Relaxed structures from a DFT study of these cases:
- (cyclopentadienyl)trimethoxohafnium adsorbed on bare Cu(111)
- the reaction HfCp(OMe)3 → Hf(C5H5)(OMe)2* + OMe* (HfCp(OMe)3 = (cyclopentadienyl)trimethoxohafnium) on bare Cu(111)
- the reaction HfCp(OMe)3 → Hf(OMe)3* + C5H5* (HfCp(OMe)3 = (cyclopentadienyl)trimethoxohafnium) on bare Cu(111)
- the reaction HfCp(OMe)3 → C8H13HfO3* + H* (by C-H scission; HfCp(OMe)3 = (cyclopentadienyl)trimethoxohafnium) on bare Cu(111)

They can include metastable forms and reference structures, such as a clean host or a free molecule. Learned potentials proposed many of the starting structures, and made any amorphous part.

A slab (C8Cu64H14HfO3), relaxed in r2SCAN+rVV10 with the first 32 atoms held:
90
Lattice="10.07 0 0 -5.035 8.7209 0 0 0 27.5" pbc="T T F"
Cu 0 1.454 6
Cu 2.518 1.454 6
Cu 5.035 1.454 6
Cu 7.552 1.454 6
Cu -1.259 3.634 6
Cu 1.259 3.634 6
Cu 3.776 3.634 6
Cu 6.294 3.634 6
Cu -2.518 5.814 6
Cu 0 5.814 6
Cu 2.518 5.814 6
Cu 5.035 5.814 6
Cu -3.776 7.994 6
Cu -1.259 7.994 6
Cu 1.259 7.994 6
Cu 3.776 7.994 6
Cu 1.259 0.727 8.056
Cu 3.776 0.727 8.056
Cu 6.294 0.727 8.056
Cu 8.811 0.727 8.056
Cu 0 2.907 8.056
Cu 2.518 2.907 8.056
Cu 5.035 2.907 8.056
Cu 7.552 2.907 8.056
Cu -1.259 5.087 8.056
Cu 1.259 5.087 8.056
Cu 3.776 5.087 8.056
Cu 6.294 5.087 8.056
Cu -2.518 7.267 8.056
Cu 0 7.267 8.056
Cu 2.518 7.267 8.056
Cu 5.035 7.267 8.056
Cu 2.505 0.007 10.078
Cu 5.029 0.018 10.105
Cu 7.547 0.003 10.094
Cu 10.063 0.006 10.096
Cu 1.25 2.184 10.091
Cu 3.782 2.173 10.13
Cu 6.271 2.173 10.132
Cu 8.805 2.185 10.087
Cu -0.008 4.386 10.13
Cu 2.509 4.363 10.089
Cu 5.027 4.366 10.093
Cu 7.547 4.365 10.093
Cu -1.255 6.532 10.107
Cu 1.239 6.536 10.114
Cu 3.77 6.548 10.092
Cu 6.288 6.547 10.095
Cu -0.009 1.457 12.142
Cu 2.48 1.452 12.132
Cu 7.573 1.455 12.126
Cu -1.279 3.623 12.118
Cu 1.261 3.623 12.114
Cu 3.764 3.655 12.118
Cu 6.288 3.656 12.117
Cu -2.549 5.819 12.132
Cu 2.537 5.815 12.117
Cu 5.027 5.825 12.144
Cu -3.788 8 12.131
Cu -1.296 8.002 12.086
Cu 1.266 8 12.11
Cu 3.774 7.998 12.136
Cu 5.024 1.439 12.255
Cu -0.014 5.834 12.25
O -0.044 6.013 14.247
O 4.928 1.292 14.254
H 5.315 3.272 14.688
H 0.375 4.047 14.715
H -3.571 7.921 14.741
Hf -0.316 8.009 14.813
H 1.728 5.181 14.937
H 6.662 2.151 15.002
C 0.642 5.061 15.039
C 5.572 2.269 15.051
H 3.449 7.696 15.183
C -2.8 7.948 15.499
O 1.456 8.034 15.492
H 2.558 1.408 15.793
H -2.362 5.793 15.828
C 2.755 7.951 15.993
C 2.796 0.392 16.072
H 5.258 2.185 16.097
H 0.376 5.173 16.097
C -2.177 6.824 16.09
H 8.098 0.189 16.423
H 2.823 7.18 16.768
C -1.226 7.292 17.022
C -1.265 8.712 17.011
H 4.384 0.64 17.617
H -0.58 6.686 17.639

A slab (C8Cu64H14HfO3), relaxed in r2SCAN+rVV10 with the first 32 atoms held:
90
Lattice="10.07 0 0 -5.035 8.7209 0 0 0 27.5" pbc="T T F"
Cu 0 1.454 6
Cu 2.518 1.454 6
Cu 5.035 1.454 6
Cu 7.552 1.454 6
Cu -1.259 3.634 6
Cu 1.259 3.634 6
Cu 3.776 3.634 6
Cu 6.294 3.634 6
Cu -2.518 5.814 6
Cu 0 5.814 6
Cu 2.518 5.814 6
Cu 5.035 5.814 6
Cu -3.776 7.994 6
Cu -1.259 7.994 6
Cu 1.259 7.994 6
Cu 3.776 7.994 6
Cu 1.259 0.727 8.056
Cu 3.776 0.727 8.056
Cu 6.294 0.727 8.056
Cu 8.811 0.727 8.056
Cu 0 2.907 8.056
Cu 2.518 2.907 8.056
Cu 5.035 2.907 8.056
Cu 7.552 2.907 8.056
Cu -1.259 5.087 8.056
Cu 1.259 5.087 8.056
Cu 3.776 5.087 8.056
Cu 6.294 5.087 8.056
Cu -2.518 7.267 8.056
Cu 0 7.267 8.056
Cu 2.518 7.267 8.056
Cu 5.035 7.267 8.056
Cu 2.51 0.007 10.086
Cu 5.032 0.007 10.088
Cu 7.547 0.01 10.091
Cu 10.056 0.021 10.116
Cu 1.236 2.176 10.129
Cu 3.77 2.191 10.085
Cu 6.292 2.184 10.091
Cu -0.023 4.357 10.13
Cu 2.505 4.363 10.096
Cu 5.024 4.363 10.093
Cu 7.556 4.352 10.116
Cu -1.265 6.544 10.086
Cu 1.257 6.544 10.086
Cu 3.765 6.544 10.092
Cu 6.276 6.539 10.071
Cu -1.247 2.196 10.182
Cu 2.537 1.458 12.105
Cu 5.024 1.457 12.122
Cu 7.529 1.451 12.14
Cu 1.261 3.647 12.134
Cu 3.761 3.638 12.142
Cu 6.251 3.634 12.118
Cu -2.543 5.845 12.081
Cu 0.003 5.844 12.107
Cu 2.504 5.816 12.142
Cu 5.017 5.815 12.13
Cu -3.773 7.973 12.081
Cu -1.257 8.006 12.118
Cu 1.247 8 12.124
Cu 3.746 7.975 12.117
Cu -0.001 1.43 12.283
Cu -1.291 3.661 12.285
O 0.172 1.056 14.378
O -1.556 3.984 14.382
H -2.567 5.764 14.645
H 2.19 0.758 14.719
H 5.817 1.888 14.717
H -3.842 8.005 14.659
H -0.793 5.872 14.75
H 2.191 8.331 14.791
C 1.22 0.328 14.996
C -1.663 5.255 15.003
Hf -1.139 2.255 15.282
C 7.241 0.387 15.545
C 6.498 1.591 15.504
H 1.12 0.356 16.087
H -1.719 5.149 16.093
O 0.127 2.999 16.499
C 8.027 0.397 16.721
C 6.824 2.346 16.656
H 6.431 3.322 16.903
H 3.681 8.345 17.029
C 7.767 1.607 17.409
H 1.816 2.967 17.652
C 0.796 3.366 17.661
H 0.855 4.456 17.737
H 8.225 1.921 18.335
H 0.284 2.983 18.553

A slab (C8Cu64H14HfO3), relaxed in r2SCAN+rVV10 with the first 32 atoms held:
90
Lattice="10.07 0 0 -5.035 8.7209 0 0 0 27.5" pbc="T T F"
Cu 0 1.454 6
Cu 2.518 1.454 6
Cu 5.035 1.454 6
Cu 7.552 1.454 6
Cu -1.259 3.634 6
Cu 1.259 3.634 6
Cu 3.776 3.634 6
Cu 6.294 3.634 6
Cu -2.518 5.814 6
Cu 0 5.814 6
Cu 2.518 5.814 6
Cu 5.035 5.814 6
Cu -3.776 7.994 6
Cu -1.259 7.994 6
Cu 1.259 7.994 6
Cu 3.776 7.994 6
Cu 1.259 0.727 8.056
Cu 3.776 0.727 8.056
Cu 6.294 0.727 8.056
Cu 8.811 0.727 8.056
Cu 0 2.907 8.056
Cu 2.518 2.907 8.056
Cu 5.035 2.907 8.056
Cu 7.552 2.907 8.056
Cu -1.259 5.087 8.056
Cu 1.259 5.087 8.056
Cu 3.776 5.087 8.056
Cu 6.294 5.087 8.056
Cu -2.518 7.267 8.056
Cu 0 7.267 8.056
Cu 2.518 7.267 8.056
Cu 5.035 7.267 8.056
Cu 2.509 0.005 10.073
Cu 5.033 0.005 10.088
Cu 7.54 0.005 10.091
Cu 10.059 0.007 10.076
Cu 1.249 2.2 10.107
Cu 3.771 2.185 10.088
Cu 6.287 2.183 10.098
Cu 8.8 2.186 10.091
Cu -0.002 4.375 10.149
Cu 2.502 4.373 10.143
Cu 5.027 4.361 10.088
Cu 7.546 4.359 10.088
Cu -1.249 6.536 10.113
Cu 3.751 6.538 10.113
Cu 6.285 6.547 10.07
Cu 1.249 6.532 10.162
Cu 2.518 1.45 12.098
Cu -0.023 1.451 12.109
Cu 5.029 1.461 12.142
Cu 7.54 1.461 12.146
Cu -1.289 3.623 12.13
Cu 3.787 3.623 12.121
Cu 6.284 3.633 12.139
Cu -2.549 5.812 12.084
Cu 5.044 5.814 12.087
Cu -3.79 8.005 12.089
Cu -1.272 8.024 12.089
Cu 1.251 8.027 12.133
Cu 3.769 8.02 12.105
Cu 1.25 3.627 12.213
Cu -0.022 5.823 12.27
Cu 2.523 5.822 12.254
H 4.941 5.737 14.434
H 2.41 1.508 14.528
O -0.353 5.965 14.542
H -2.411 6.075 14.5
O 2.898 5.912 14.622
H -1.563 7.634 14.574
O 1.301 3.22 14.778
H 4.344 7.367 14.814
H 0.687 1.261 14.872
C -1.547 6.597 14.936
C 4.191 6.299 15.011
C 1.556 1.884 15.11
Hf 1.249 5.088 15.3
H -1.655 6.599 16.026
H 4.364 6.095 16.074
H 1.799 1.781 16.175
H 0.14 7.297 17.276
H -1.065 4.887 17.435
C 2.023 6.137 17.449
C 0.631 6.342 17.392
H 2.773 6.91 17.385
C -0.002 5.075 17.473
C 1.005 4.094 17.586
H 3.228 4.262 17.596
C 2.262 4.744 17.555
H 0.839 3.03 17.651

A slab (C8Cu64H14HfO3), relaxed in r2SCAN+rVV10 with the first 32 atoms held:
90
Lattice="10.07 0 0 -5.035 8.7209 0 0 0 27.5" pbc="T T F"
Cu 0 1.454 6
Cu 2.518 1.454 6
Cu 5.035 1.454 6
Cu 7.552 1.454 6
Cu -1.259 3.634 6
Cu 1.259 3.634 6
Cu 3.776 3.634 6
Cu 6.294 3.634 6
Cu -2.518 5.814 6
Cu 0 5.814 6
Cu 2.518 5.814 6
Cu 5.035 5.814 6
Cu -3.776 7.994 6
Cu -1.259 7.994 6
Cu 1.259 7.994 6
Cu 3.776 7.994 6
Cu 1.259 0.727 8.056
Cu 3.776 0.727 8.056
Cu 6.294 0.727 8.056
Cu 8.811 0.727 8.056
Cu 0 2.907 8.056
Cu 2.518 2.907 8.056
Cu 5.035 2.907 8.056
Cu 7.552 2.907 8.056
Cu -1.259 5.087 8.056
Cu 1.259 5.087 8.056
Cu 3.776 5.087 8.056
Cu 6.294 5.087 8.056
Cu -2.518 7.267 8.056
Cu 0 7.267 8.056
Cu 2.518 7.267 8.056
Cu 5.035 7.267 8.056
Cu 7.544 0.002 10.077
Cu 1.256 2.187 10.089
Cu 3.767 2.187 10.091
Cu 6.283 2.186 10.077
Cu 8.801 2.184 10.071
Cu -2.528 4.384 10.114
Cu -0.004 4.368 10.089
Cu 2.512 4.366 10.098
Cu 5.024 4.369 10.091
Cu -1.277 6.543 10.139
Cu 1.252 6.543 10.09
Cu 3.77 6.54 10.091
Cu -5.029 8.714 10.113
Cu -2.533 8.718 10.139
Cu -0.018 8.72 10.102
Cu -3.773 6.552 10.162
Cu -0.015 1.48 12.086
Cu 2.514 1.482 12.127
Cu 5.025 1.469 12.11
Cu 7.537 1.456 12.091
Cu -1.253 3.625 12.086
Cu 1.255 3.643 12.138
Cu 3.764 3.641 12.145
Cu 6.266 3.626 12.1
Cu 0.013 5.813 12.127
Cu 2.507 5.817 12.145
Cu 5.003 5.807 12.135
Cu 1.258 7.995 12.109
Cu 3.745 7.991 12.1
Cu -1.261 8.005 12.184
Cu -2.522 5.808 12.262
Cu -3.794 8.012 12.261
H 0.012 1.356 14.462
H -1.346 3.71 14.458
O -2.427 5.459 14.59
O -4.044 8.269 14.586
H 5.309 1.147 14.747
H 6.973 3.512 14.685
H 1.132 8.316 14.714
H 4.003 8.654 14.671
O -0.907 8.199 14.917
C -0.075 0.382 14.966
C -2.23 4.12 14.97
C 5.33 0.137 15.175
Hf -2.533 7.269 15.363
H -0.078 0.556 16.048
H -2.067 4.032 16.051
H 5.513 0.213 16.255
H 6.352 5.038 17.267
H 5.007 7.337 17.262
C -3.289 6.017 17.412
C -3.999 7.232 17.409
H 1.741 0.622 17.605
H -1.103 5.597 17.613
C -1.913 6.312 17.588
C -3.068 8.287 17.584
C -1.783 7.713 17.708
H -0.859 8.255 17.839

A slab (C8Cu64H14HfO3), relaxed in r2SCAN+rVV10 with the first 32 atoms held:
90
Lattice="10.07 0 0 -5.035 8.7209 0 0 0 27.5" pbc="T T F"
Cu 0 1.454 6
Cu 2.518 1.454 6
Cu 5.035 1.454 6
Cu 7.552 1.454 6
Cu -1.259 3.634 6
Cu 1.259 3.634 6
Cu 3.776 3.634 6
Cu 6.294 3.634 6
Cu -2.518 5.814 6
Cu 0 5.814 6
Cu 2.518 5.814 6
Cu 5.035 5.814 6
Cu -3.776 7.994 6
Cu -1.259 7.994 6
Cu 1.259 7.994 6
Cu 3.776 7.994 6
Cu 1.259 0.727 8.056
Cu 3.776 0.727 8.056
Cu 6.294 0.727 8.056
Cu 8.811 0.727 8.056
Cu 0 2.907 8.056
Cu 2.518 2.907 8.056
Cu 5.035 2.907 8.056
Cu 7.552 2.907 8.056
Cu -1.259 5.087 8.056
Cu 1.259 5.087 8.056
Cu 3.776 5.087 8.056
Cu 6.294 5.087 8.056
Cu -2.518 7.267 8.056
Cu 0 7.267 8.056
Cu 2.518 7.267 8.056
Cu 5.035 7.267 8.056
Cu 2.498 0.024 10.079
Cu 5.032 0.017 10.089
Cu 7.546 0.005 10.099
Cu 10.062 0.007 10.103
Cu 1.267 2.176 10.127
Cu 3.769 2.174 10.132
Cu 6.27 2.174 10.131
Cu 8.806 2.183 10.094
Cu -0.009 4.38 10.131
Cu 2.505 4.368 10.085
Cu 5.035 4.367 10.085
Cu 7.548 4.36 10.097
Cu -1.256 6.515 10.076
Cu 1.235 6.542 10.122
Cu -3.779 6.55 10.091
Cu 3.77 6.552 10.09
Cu -1.296 7.962 12.001
Cu -0.009 1.459 12.149
Cu 7.557 1.463 12.148
Cu -1.277 3.622 12.132
Cu 1.259 3.635 12.122
Cu 6.288 3.648 12.13
Cu 3.772 3.692 12.083
Cu -2.548 5.815 12.13
Cu 2.531 5.831 12.112
Cu 5.029 5.833 12.129
Cu -3.782 7.999 12.14
Cu 1.254 8.02 12.131
Cu 3.77 8.006 12.136
Cu 5.038 1.447 12.224
Cu 2.502 1.454 12.237
Cu -0.016 5.828 12.252
O 3.847 1.32 14.012
O -0.053 6.148 14.247
H 4.021 3.357 14.374
H -3.902 6.864 14.688
Hf -0.845 8.023 14.691
H 0.725 4.329 14.824
C 3.894 2.414 14.925
H 1.849 5.704 14.942
H 7.249 1.383 15.135
C 0.805 5.393 15.08
O 0.844 8.595 15.347
H 1.409 0.691 15.444
C -3.199 7.233 15.422
H 2.961 2.478 15.496
H 4.738 2.304 15.614
H 2.878 8.525 15.589
C 7.069 0.485 15.74
C -3.061 8.578 15.836
H -2.083 5.4 15.999
H 0.54 5.524 16.135
C -2.251 6.458 16.129
H 7.025 0.769 16.798
C -2.03 8.637 16.799
C -1.527 7.322 16.98
H 3.361 0.801 17.305
H -0.723 7.041 17.645

A slab (C8Cu64H14HfO3), relaxed in r2SCAN+rVV10 with the first 32 atoms held:
90
Lattice="10.07 0 0 -5.035 8.7209 0 0 0 27.5" pbc="T T F"
Cu 0 1.454 6
Cu 2.518 1.454 6
Cu 5.035 1.454 6
Cu 7.552 1.454 6
Cu -1.259 3.634 6
Cu 1.259 3.634 6
Cu 3.776 3.634 6
Cu 6.294 3.634 6
Cu -2.518 5.814 6
Cu 0 5.814 6
Cu 2.518 5.814 6
Cu 5.035 5.814 6
Cu -3.776 7.994 6
Cu -1.259 7.994 6
Cu 1.259 7.994 6
Cu 3.776 7.994 6
Cu 1.259 0.727 8.056
Cu 3.776 0.727 8.056
Cu 6.294 0.727 8.056
Cu 8.811 0.727 8.056
Cu 0 2.907 8.056
Cu 2.518 2.907 8.056
Cu 5.035 2.907 8.056
Cu 7.552 2.907 8.056
Cu -1.259 5.087 8.056
Cu 1.259 5.087 8.056
Cu 3.776 5.087 8.056
Cu 6.294 5.087 8.056
Cu -2.518 7.267 8.056
Cu 0 7.267 8.056
Cu 2.518 7.267 8.056
Cu 5.035 7.267 8.056
Cu 2.512 0.007 10.097
Cu 7.546 0.011 10.104
Cu 1.251 2.183 10.091
Cu 3.763 2.186 10.072
Cu 6.301 2.187 10.093
Cu 8.797 2.191 10.139
Cu -0.011 4.367 10.113
Cu 2.515 4.365 10.099
Cu 5.027 4.36 10.101
Cu 7.547 4.367 10.134
Cu -3.764 6.533 10.125
Cu -1.265 6.531 10.126
Cu 1.238 6.538 10.126
Cu 3.767 6.546 10.079
Cu -0.004 8.718 10.071
Cu 5.026 8.719 10.085
Cu 0.016 1.434 12.121
Cu 2.514 1.462 12.148
Cu 5.007 1.452 12.077
Cu 1.29 3.614 12.116
Cu 6.239 3.622 12.147
Cu 2.534 5.818 12.135
Cu 5.002 5.831 12.117
Cu -3.791 8.014 12.136
Cu -1.262 8.039 12.107
Cu 1.251 8.016 12.143
Cu 3.774 7.99 12.116
Cu 7.529 1.439 12.209
Cu -1.256 3.559 12.169
Cu 3.762 3.62 12.158
Cu -2.599 5.864 12.216
Cu 0.07 5.854 12.194
O -1.244 5.055 13.495
Hf 5.638 1.858 14.597
H -1.372 8.025 14.602
O 7.497 1.35 14.736
H 4.528 5.389 14.777
H 3.591 8.35 14.789
O 5.778 3.758 14.855
C -1.085 4.855 14.894
H 2.491 1.655 15.108
H -0.099 4.421 15.093
H -0.587 1.128 15.195
H 6.215 5.73 15.211
C 4.009 0.037 15.319
C 8.532 0.596 15.303
H -1.857 4.173 15.26
C 5.396 5.014 15.336
H -1.164 5.81 15.423
C 3.38 1.278 15.595
H 0.823 7.832 16.136
C 0.118 8.651 16.138
H 8.338 0.418 16.367
H 5.136 4.954 16.4
C 4.13 1.931 16.597
C 5.237 1.108 16.925
H 3.917 2.903 17.015
H 6.01 1.34 17.643

A slab (C8Cu64H14HfO3), relaxed in r2SCAN+rVV10 with the first 32 atoms held:
90
Lattice="10.07 0 0 -5.035 8.7209 0 0 0 27.5" pbc="T T F"
Cu 0 1.454 6
Cu 2.518 1.454 6
Cu 5.035 1.454 6
Cu 7.552 1.454 6
Cu -1.259 3.634 6
Cu 1.259 3.634 6
Cu 3.776 3.634 6
Cu 6.294 3.634 6
Cu -2.518 5.814 6
Cu 0 5.814 6
Cu 2.518 5.814 6
Cu 5.035 5.814 6
Cu -3.776 7.994 6
Cu -1.259 7.994 6
Cu 1.259 7.994 6
Cu 3.776 7.994 6
Cu 1.259 0.727 8.056
Cu 3.776 0.727 8.056
Cu 6.294 0.727 8.056
Cu 8.811 0.727 8.056
Cu 0 2.907 8.056
Cu 2.518 2.907 8.056
Cu 5.035 2.907 8.056
Cu 7.552 2.907 8.056
Cu -1.259 5.087 8.056
Cu 1.259 5.087 8.056
Cu 3.776 5.087 8.056
Cu 6.294 5.087 8.056
Cu -2.518 7.267 8.056
Cu 0 7.267 8.056
Cu 2.518 7.267 8.056
Cu 5.035 7.267 8.056
Cu -1.255 2.18 10.083
Cu 1.253 2.194 10.076
Cu 3.759 2.18 10.085
Cu 6.287 2.184 10.09
Cu -0.004 4.381 10.123
Cu 2.509 4.382 10.121
Cu 5.028 4.363 10.089
Cu 7.544 4.364 10.09
Cu -1.248 6.537 10.123
Cu 3.753 6.538 10.124
Cu -3.783 6.557 10.086
Cu -2.517 8.72 10.081
Cu 0.004 8.716 10.116
Cu 2.5 8.715 10.116
Cu 5.021 8.718 10.079
Cu 1.252 6.543 10.186
Cu 0 1.454 12.128
Cu 2.5 1.452 12.14
Cu 5.019 1.486 12.11
Cu 7.552 1.485 12.109
Cu -1.291 3.621 12.108
Cu 1.253 3.596 12.133
Cu 3.791 3.618 12.113
Cu 6.285 3.637 12.141
Cu -2.554 5.809 12.11
Cu 5.057 5.806 12.108
Cu -3.784 8.012 12.143
Cu -1.3 8.015 12.134
Cu 3.8 8.018 12.138
Cu -0.052 5.788 12.245
Cu 2.558 5.787 12.243
Cu 1.249 8.057 12.214
C 0.547 5.528 14.392
C 1.986 5.534 14.39
C 0.109 6.877 14.383
C 2.417 6.885 14.378
C 1.259 7.727 14.354
H 3.432 7.227 14.548
H 6.291 0.06 14.603
Hf 1.202 0.82 14.601
H -0.061 4.663 14.624
H 2.605 4.676 14.619
H -0.908 7.213 14.552
H 4.711 2.178 14.808
H 8.018 2.711 14.842
H 5.922 5.761 14.752
O -4.039 7.751 15.233
O 2.83 1.534 15.296
O -0.243 1.863 15.301
C 6.04 6.414 15.63
C 4.092 1.968 15.693
C 8.553 2.268 15.696
H 7.967 1.417 16.062
H -3.084 6.16 16.121
H 4.592 1.203 16.297
H 4.015 2.886 16.286
H 5.218 6.217 16.327
H -1.451 3.015 16.494

A slab (C8Cu64H14HfO3), relaxed in r2SCAN+rVV10 with the first 32 atoms held:
90
Lattice="10.07 0 0 -5.035 8.7209 0 0 0 27.5" pbc="T T F"
Cu 0 1.454 6
Cu 2.518 1.454 6
Cu 5.035 1.454 6
Cu 7.552 1.454 6
Cu -1.259 3.634 6
Cu 1.259 3.634 6
Cu 3.776 3.634 6
Cu 6.294 3.634 6
Cu -2.518 5.814 6
Cu 0 5.814 6
Cu 2.518 5.814 6
Cu 5.035 5.814 6
Cu -3.776 7.994 6
Cu -1.259 7.994 6
Cu 1.259 7.994 6
Cu 3.776 7.994 6
Cu 1.259 0.727 8.056
Cu 3.776 0.727 8.056
Cu 6.294 0.727 8.056
Cu 8.811 0.727 8.056
Cu 0 2.907 8.056
Cu 2.518 2.907 8.056
Cu 5.035 2.907 8.056
Cu 7.552 2.907 8.056
Cu -1.259 5.087 8.056
Cu 1.259 5.087 8.056
Cu 3.776 5.087 8.056
Cu 6.294 5.087 8.056
Cu -2.518 7.267 8.056
Cu 0 7.267 8.056
Cu 2.518 7.267 8.056
Cu 5.035 7.267 8.056
Cu -0.009 0.032 10.101
Cu 5.042 0.001 10.101
Cu 1.232 2.183 10.109
Cu 3.773 2.189 10.077
Cu 6.309 2.174 10.1
Cu -2.507 4.35 10.11
Cu -0.027 4.376 10.146
Cu 2.498 4.362 10.082
Cu 5.026 4.361 10.083
Cu -1.267 6.541 10.072
Cu 3.766 6.54 10.078
Cu 6.281 6.541 10.072
Cu 1.258 6.571 10.116
Cu -2.508 8.718 10.098
Cu 2.493 8.715 10.112
Cu 8.803 2.179 10.212
Cu 2.536 1.461 12.086
Cu 4.991 1.489 12.089
Cu 3.758 3.646 12.127
Cu 6.257 3.647 12.09
Cu 1.263 3.658 12.117
Cu -2.555 5.83 12.078
Cu 2.526 5.805 12.11
Cu 5.027 5.807 12.125
Cu -3.771 7.975 12.086
Cu 3.801 7.952 12.063
Cu 7.539 1.401 12.217
Cu 0.005 5.846 12.151
Cu -1.28 7.993 12.151
Cu 0.041 1.441 12.266
Cu -1.29 3.661 12.275
Cu 1.237 8.033 12.341
H -0.105 7.234 13.134
C 6.941 0.579 13.974
O 0.269 1.294 14.403
O -1.632 3.825 14.411
H 5.543 2.245 14.545
H 3.306 7.632 14.541
H 2.309 1.161 14.67
H -2.779 5.517 14.715
H -3.61 8.348 14.812
C 6.186 1.432 14.865
H -1.024 5.74 14.886
C 2.622 8.41 14.862
C 1.385 0.7 15.04
Hf 8.604 1.965 15.091
C -1.853 5.056 15.083
H 1.32 0.846 16.123
C 7.366 0.005 16.202
C 6.457 1.092 16.204
H -1.934 4.887 16.161
O -0.897 2.409 16.877
H 6.056 1.583 17.08
H 2.74 8.238 17.076
C -0.989 2.312 18.264
H 8.272 1.634 18.563
H -0.05 1.935 18.683
H -1.185 3.296 18.702
